Relaxed crystal structures

GdHf16Ta(CN2)9N18 (P3m1), relaxed in r2SCAN:
{"group": "P3m1", "cell": {"a": 10.577, "c": 8.041}, "sites": [["Gd", "1a", 0, 0, 0.3056], ["Ta", "1b", "1/3", "2/3", 0.3447], ["Hf", "1c", "2/3", "1/3", 0.3408], ["Hf", "6e", 0.3357, 0, 0.3353], ["N", "1a", 0, 0, 0.6034], ["N", "1b", "1/3", "2/3", 0.6019], ["N", "1c", "2/3", "1/3", 0.6114], ["N", "6e", 0.336, 0, 0.6051], ["Hf", "3d", 0.1108, 0.8892, 0.6559], ["Hf", "3d", 0.4444, 0.5556, 0.6681], ["Hf", "3d", 0.7781, 0.2219, 0.6647], ["N", "3d", 0.1179, 0.8821, 0.3902], ["N", "3d", 0.4398, 0.5602, 0.3938], ["N", "3d", 0.7773, 0.2227, 0.3976], ["C", "3d", 0.2278, 0.7722, -0.0002], ["C", "3d", 0.5536, 0.4464, 0.004], ["C", "3d", 0.8822, 0.1178, 0.9931], ["N", "3d", 0.2291, 0.7709, 0.1521], ["N", "3d", 0.5537, 0.4463, 0.1567], ["N", "3d", 0.8773, 0.1227, 0.145], ["N", "3d", 0.226, 0.774, 0.8472], ["N", "3d", 0.5535, 0.4465, 0.8518], ["N", "3d", 0.887, 0.113, 0.841]]}

GdHf16Ta(CN2)9N18 (P3m1), relaxed in r2SCANh:
{"group": "P3m1", "cell": {"a": 10.568, "c": 8.029}, "sites": [["Gd", "1a", 0, 0, 0.3056], ["Ta", "1b", "1/3", "2/3", 0.3451], ["Hf", "1c", "2/3", "1/3", 0.341], ["Hf", "6e", 0.3357, 0, 0.3354], ["N", "1a", 0, 0, 0.6036], ["N", "1b", "1/3", "2/3", 0.6019], ["N", "1c", "2/3", "1/3", 0.6115], ["N", "6e", 0.336, 0, 0.6051], ["Hf", "3d", 0.1108, 0.8892, 0.6558], ["Hf", "3d", 0.4444, 0.5556, 0.6681], ["Hf", "3d", 0.7781, 0.2219, 0.6646], ["N", "3d", 0.118, 0.882, 0.3901], ["N", "3d", 0.4397, 0.5603, 0.3939], ["N", "3d", 0.7773, 0.2227, 0.3976], ["C", "3d", 0.2279, 0.7721, -0.0002], ["C", "3d", 0.5535, 0.4465, 0.0041], ["C", "3d", 0.882, 0.118, 0.9931], ["N", "3d", 0.2293, 0.7707, 0.1518], ["N", "3d", 0.5536, 0.4464, 0.1566], ["N", "3d", 0.8773, 0.1227, 0.1447], ["N", "3d", 0.226, 0.774, 0.8475], ["N", "3d", 0.5535, 0.4465, 0.8522], ["N", "3d", 0.8868, 0.1132, 0.8413]]}

EuHf17(CN2)9N17F (P3m1), relaxed in r2SCAN:
{"group": "P3m1", "cell": {"a": 10.627, "c": 8.002}, "sites": [["Eu", "1a", 0, 0, 0.2524], ["Hf", "1b", "1/3", "2/3", 0.3378], ["Hf", "1c", "2/3", "1/3", 0.3403], ["Hf", "6e", 0.3347, 0.0008, 0.3375], ["F", "1a", 0, 0, 0.6088], ["N", "1b", "1/3", "2/3", 0.6065], ["N", "1c", "2/3", "1/3", 0.6117], ["N", "6e", 0.3363, 0.0001, 0.6091], ["Hf", "3d", 0.117, 0.883, 0.6594], ["Hf", "3d", 0.444, 0.556, 0.6649], ["Hf", "3d", 0.7774, 0.2226, 0.6654], ["N", "3d", 0.1143, 0.8857, 0.3981], ["N", "3d", 0.4441, 0.5559, 0.394], ["N", "3d", 0.7773, 0.2227, 0.401], ["C", "3d", 0.2217, 0.7783, -0.0026], ["C", "3d", 0.556, 0.444, 0.005], ["C", "3d", 0.8826, 0.1174, 0.9834], ["N", "3d", 0.2222, 0.7778, 0.15], ["N", "3d", 0.5565, 0.4435, 0.1581], ["N", "3d", 0.8695, 0.1305, 0.1329], ["N", "3d", 0.2214, 0.7786, 0.8437], ["N", "3d", 0.5551, 0.4449, 0.8518], ["N", "3d", 0.8958, 0.1042, 0.832]]}

GdHf16Ta(CN2)9N18 (P3), relaxed in r2SCAN:
{"group": "P3", "cell": {"a": 6.102, "c": 24.151}, "sites": [["Gd", "1a", 0, 0, 0.1036], ["Ta", "1b", "1/3", "2/3", 0.1157], ["Hf", "1c", "2/3", "1/3", 0.1115], ["N", "1a", 0, 0, 0.2025], ["N", "1b", "1/3", "2/3", 0.2029], ["N", "1c", "2/3", "1/3", 0.2021], ["Hf", "3d", 0.3321, 0.0016, 0.2218], ["N", "3d", 0.35, 0.9895, 0.1321], ["N", "3d", 0.6393, 0.9972, 0.049], ["C", "3d", 0.6494, 0.9967, 0.9983], ["N", "3d", 0.6604, -0.0026, 0.9476], ["Hf", "1a", 0, 0, 0.4452], ["Hf", "1b", "1/3", "2/3", 0.4453], ["Hf", "1c", "2/3", "1/3", 0.4453], ["N", "1a", 0, 0, 0.5349], ["N", "1b", "1/3", "2/3", 0.535], ["N", "1c", "2/3", "1/3", 0.5349], ["Hf", "3d", 0.3333, 0, 0.5543], ["N", "3d", 0.3333, 0, 0.4646], ["N", "3d", 0.6669, 0.0001, 0.3843], ["C", "3d", 0.6658, 0.0002, 0.3336], ["N", "3d", 0.6647, 0.0003, 0.2828], ["Hf", "1a", 0, 0, 0.7778], ["Hf", "1b", "1/3", "2/3", 0.7775], ["Hf", "1c", "2/3", "1/3", 0.7777], ["N", "1a", 0, 0, 0.8677], ["N", "1b", "1/3", "2/3", 0.867], ["N", "1c", "2/3", "1/3", 0.8673], ["Hf", "3d", 0.3336, -0.0003, 0.8866], ["N", "3d", 0.3333, 0.0001, 0.797], ["N", "3d", 0.6666, -0.0001, 0.7167], ["C", "3d", 0.6667, 0, 0.666], ["N", "3d", 0.6668, 0, 0.6152]]}

GdHf16V(CN2)9N18 (P3), relaxed in r2SCAN:
{"group": "P3", "cell": {"a": 6.097, "c": 24.287}, "sites": [["Gd", "1a", 0, 0, 0.1017], ["V", "1b", "1/3", "2/3", 0.1389], ["Hf", "1c", "2/3", "1/3", 0.1063], ["N", "1a", 0, 0, 0.2015], ["N", "1b", "1/3", "2/3", 0.2135], ["N", "1c", "2/3", "1/3", 0.201], ["Hf", "3d", 0.3342, 0.0124, 0.2242], ["N", "3d", 0.3578, 0.9703, 0.1331], ["N", "3d", 0.7263, 0.0866, 0.0444], ["C", "3d", 0.6945, 0.0418, 0.9954], ["N", "3d", 0.6671, 0.0002, 0.9455], ["Hf", "1a", 0, 0, 0.4469], ["Hf", "1b", "1/3", "2/3", 0.4466], ["Hf", "1c", "2/3", "1/3", 0.4469], ["N", "1a", 0, 0, 0.5352], ["N", "1b", "1/3", "2/3", 0.5352], ["N", "1c", "2/3", "1/3", 0.5352], ["Hf", "3d", 0.3333, -0.0002, 0.5553], ["N", "3d", 0.3333, -0.0001, 0.4652], ["N", "3d", 0.6663, -0.0003, 0.3848], ["C", "3d", 0.6741, 0.0091, 0.3347], ["N", "3d", 0.6809, 0.0175, 0.284], ["Hf", "1a", 0, 0, 0.7776], ["Hf", "1b", "1/3", "2/3", 0.7776], ["Hf", "1c", "2/3", "1/3", 0.7777], ["N", "1a", 0, 0, 0.866], ["N", "1b", "1/3", "2/3", 0.8659], ["N", "1c", "2/3", "1/3", 0.8661], ["Hf", "3d", 0.3332, -0.0004, 0.8862], ["N", "3d", 0.3334, 0, 0.796], ["N", "3d", 0.6667, 0.0001, 0.7157], ["C", "3d", 0.6666, 0, 0.6654], ["N", "3d", 0.6666, -0.0001, 0.6147]]}

GdHf16(PN4)(CN2)9N14 (P3), relaxed in r2SCAN:
{"group": "P3", "cell": {"a": 6.072, "c": 24.304}, "sites": [["Gd", "1a", 0, 0, 0.102], ["P", "1b", "1/3", "2/3", 0.142], ["Hf", "1c", "2/3", "1/3", 0.1058], ["N", "1a", 0, 0, 0.2001], ["N", "1b", "1/3", "2/3", 0.2118], ["N", "1c", "2/3", "1/3", 0.1987], ["Hf", "3d", 0.3355, 0.0112, 0.2236], ["N", "3d", 0.3637, 0.9475, 0.1321], ["N", "3d", 0.7348, 0.0939, 0.0448], ["C", "3d", 0.6981, 0.0444, 0.9961], ["N", "3d", 0.6674, -0.0004, 0.9464], ["Hf", "1a", 0, 0, 0.4464], ["Hf", "1b", "1/3", "2/3", 0.4462], ["Hf", "1c", "2/3", "1/3", 0.4465], ["N", "1a", 0, 0, 0.535], ["N", "1b", "1/3", "2/3", 0.5349], ["N", "1c", "2/3", "1/3", 0.535], ["Hf", "3d", 0.3333, -0.0002, 0.5554], ["N", "3d", 0.3333, -0.0001, 0.465], ["N", "3d", 0.6663, -0.0004, 0.3842], ["C", "3d", 0.6741, 0.0106, 0.3341], ["N", "3d", 0.6806, 0.0201, 0.2834], ["Hf", "1a", 0, 0, 0.7779], ["Hf", "1b", "1/3", "2/3", 0.7779], ["Hf", "1c", "2/3", "1/3", 0.778], ["N", "1a", 0, 0, 0.8664], ["N", "1b", "1/3", "2/3", 0.8664], ["N", "1c", "2/3", "1/3", 0.8667], ["Hf", "3d", 0.333, -0.0006, 0.8869], ["N", "3d", 0.3334, 0, 0.7965], ["N", "3d", 0.6667, 0, 0.7157], ["C", "3d", 0.6666, -0.0001, 0.6656], ["N", "3d", 0.6665, -0.0002, 0.6149]]}

GdMnHf16(CN2)9N18 (P3), relaxed in r2SCAN:
{"group": "P3", "cell": {"a": 6.09, "c": 24.286}, "sites": [["Gd", "1a", 0, 0, 0.1019], ["Mn", "1b", "1/3", "2/3", 0.1368], ["Hf", "1c", "2/3", "1/3", 0.1061], ["N", "1a", 0, 0, 0.2012], ["N", "1b", "1/3", "2/3", 0.2116], ["N", "1c", "2/3", "1/3", 0.2007], ["Hf", "3d", 0.3342, 0.0104, 0.2239], ["N", "3d", 0.3588, 0.9668, 0.1335], ["N", "3d", 0.7264, 0.0864, 0.0447], ["C", "3d", 0.6945, 0.0418, 0.9957], ["N", "3d", 0.6674, 0.0005, 0.9458], ["Hf", "1a", 0, 0, 0.4466], ["Hf", "1b", "1/3", "2/3", 0.4465], ["Hf", "1c", "2/3", "1/3", 0.4467], ["N", "1a", 0, 0, 0.5351], ["N", "1b", "1/3", "2/3", 0.5351], ["N", "1c", "2/3", "1/3", 0.5352], ["Hf", "3d", 0.3333, -0.0001, 0.5552], ["N", "3d", 0.3333, -0.0001, 0.4651], ["N", "3d", 0.6667, -0.0001, 0.3847], ["C", "3d", 0.6716, 0.0066, 0.3345], ["N", "3d", 0.6757, 0.0124, 0.2838], ["Hf", "1a", 0, 0, 0.7776], ["Hf", "1b", "1/3", "2/3", 0.7776], ["Hf", "1c", "2/3", "1/3", 0.7777], ["N", "1a", 0, 0, 0.8661], ["N", "1b", "1/3", "2/3", 0.8661], ["N", "1c", "2/3", "1/3", 0.8663], ["Hf", "3d", 0.3331, -0.0004, 0.8863], ["N", "3d", 0.3334, 0, 0.7962], ["N", "3d", 0.6667, 0, 0.7157], ["C", "3d", 0.6666, -0.0001, 0.6655], ["N", "3d", 0.6665, -0.0002, 0.6148]]}

CmHf16V(CN2)9N18 (P3), relaxed in r2SCAN:
{"group": "P3", "cell": {"a": 6.101, "c": 24.309}, "sites": [["Cm", "1a", 0, 0, 0.1015], ["V", "1b", "1/3", "2/3", 0.1394], ["Hf", "1c", "2/3", "1/3", 0.1062], ["N", "1a", 0, 0, 0.2021], ["N", "1b", "1/3", "2/3", 0.214], ["N", "1c", "2/3", "1/3", 0.2015], ["Hf", "3d", 0.3348, 0.0129, 0.2246], ["N", "3d", 0.3605, 0.9711, 0.1334], ["N", "3d", 0.7219, 0.0864, 0.0438], ["C", "3d", 0.6925, 0.0416, 0.9948], ["N", "3d", 0.6671, -0.0002, 0.9449], ["Hf", "1a", 0, 0, 0.4471], ["Hf", "1b", "1/3", "2/3", 0.4469], ["Hf", "1c", "2/3", "1/3", 0.4471], ["N", "1a", 0, 0, 0.5353], ["N", "1b", "1/3", "2/3", 0.5352], ["N", "1c", "2/3", "1/3", 0.5353], ["Hf", "3d", 0.3333, -0.0002, 0.5553], ["N", "3d", 0.3333, -0.0001, 0.4653], ["N", "3d", 0.6663, -0.0003, 0.3851], ["C", "3d", 0.6741, 0.0093, 0.335], ["N", "3d", 0.6808, 0.0179, 0.2844], ["Hf", "1a", 0, 0, 0.7774], ["Hf", "1b", "1/3", "2/3", 0.7774], ["Hf", "1c", "2/3", "1/3", 0.7775], ["N", "1a", 0, 0, 0.8656], ["N", "1b", "1/3", "2/3", 0.8655], ["N", "1c", "2/3", "1/3", 0.8658], ["Hf", "3d", 0.3331, -0.0005, 0.8857], ["N", "3d", 0.3334, 0, 0.7957], ["N", "3d", 0.6667, 0, 0.7155], ["C", "3d", 0.6666, -0.0001, 0.6653], ["N", "3d", 0.6665, -0.0001, 0.6146]]}

GdHf16V(CN2)9N18 (P3m1), relaxed in r2SCAN:
{"group": "P3m1", "cell": {"a": 10.538, "c": 8.106}, "sites": [["Gd", "1a", 0, 0, 0.3108], ["V", "1b", "1/3", "2/3", 0.4056], ["Hf", "1c", "2/3", "1/3", 0.3413], ["Hf", "6e", 0.3316, -0.0041, 0.332], ["N", "1a", 0, 0, 0.6179], ["N", "1b", "1/3", "2/3", 0.6254], ["N", "1c", "2/3", "1/3", 0.6105], ["N", "6e", 0.3392, 0, 0.601], ["Hf", "3d", 0.1122, 0.8878, 0.6601], ["Hf", "3d", 0.4466, 0.5534, 0.6778], ["Hf", "3d", 0.7785, 0.2215, 0.6608], ["N", "3d", 0.116, 0.884, 0.4007], ["N", "3d", 0.4319, 0.5681, 0.3871], ["N", "3d", 0.7779, 0.2221, 0.3938], ["C", "3d", 0.2114, 0.7886, 0.9926], ["C", "3d", 0.5504, 0.4496, 0.0046], ["C", "3d", 0.8802, 0.1198, 0.996], ["N", "3d", 0.2005, 0.7995, 0.1394], ["N", "3d", 0.5499, 0.4501, 0.1559], ["N", "3d", 0.8788, 0.1212, 0.1471], ["N", "3d", 0.2215, 0.7785, 0.8415], ["N", "3d", 0.5512, 0.4488, 0.8533], ["N", "3d", 0.8817, 0.1183, 0.8446]]}

GdHf16V(CN2)9N18 (Cm), relaxed in r2SCAN:
{"group": "Cm", "cell": {"a": 6.088, "b": 10.562, "c": 24.23, "beta": 89.84}, "sites": [["Gd", "2a", -0.0064, 0, 0.1035], ["Hf", "4b", 0.008, 0.3281, 0.111], ["N", "2a", 0.0428, 0, 0.2056], ["N", "4b", 0.984, 0.3527, 0.206], ["V", "2a", 0.3372, 0, 0.1989], ["Hf", "4b", 0.3367, 0.3334, 0.2271], ["N", "2a", 0.352, 0, 0.1246], ["N", "4b", 0.3275, 0.3247, 0.1381], ["N", "2a", 0.6538, 0, 0.0471], ["N", "4b", 0.6729, 0.3134, 0.0485], ["C", "2a", 0.6569, 0, 0.9965], ["C", "4b", 0.6687, 0.3223, 0.998], ["N", "2a", 0.6601, 0, 0.946], ["N", "4b", 0.6654, 0.332, 0.9477], ["N", "2a", 0.752, 0, 0.286], ["N", "4b", 0.6274, 0.2911, 0.2862], ["C", "2a", 0.7089, 0, 0.3351], ["C", "4b", 0.6491, 0.3131, 0.3352], ["N", "2a", 0.6715, 0, 0.3849], ["N", "4b", 0.6678, 0.3321, 0.385], ["Hf", "2a", 0.0013, 0, 0.445], ["Hf", "4b", 0.001, 0.3334, 0.445], ["N", "2a", 0.0001, 0, 0.535], ["N", "4b", 0, 0.3333, 0.535], ["Hf", "2a", 0.3334, 0, 0.5538], ["Hf", "4b", 0.3333, 0.3334, 0.5538], ["N", "2a", 0.3345, 0, 0.4648], ["N", "4b", 0.3345, 0.3334, 0.4649], ["N", "2a", 0.6655, 0, 0.6154], ["N", "4b", 0.6653, 0.3333, 0.6155], ["C", "2a", 0.6664, 0, 0.6658], ["C", "4b", 0.6664, 0.3333, 0.6659], ["N", "2a", 0.6673, 0, 0.7166], ["N", "4b", 0.6676, 0.3334, 0.7167], ["Hf", "2a", -0.0001, 0, 0.7767], ["Hf", "4b", -0.0006, 0.3333, 0.7766], ["N", "2a", -0.0008, 0, 0.8669], ["N", "4b", -0.002, 0.333, 0.8666], ["Hf", "2a", 0.3326, 0, 0.8857], ["Hf", "4b", 0.3313, 0.3336, 0.8855], ["N", "2a", 0.3333, 0, 0.7966], ["N", "4b", 0.3327, 0.3336, 0.7965]]}
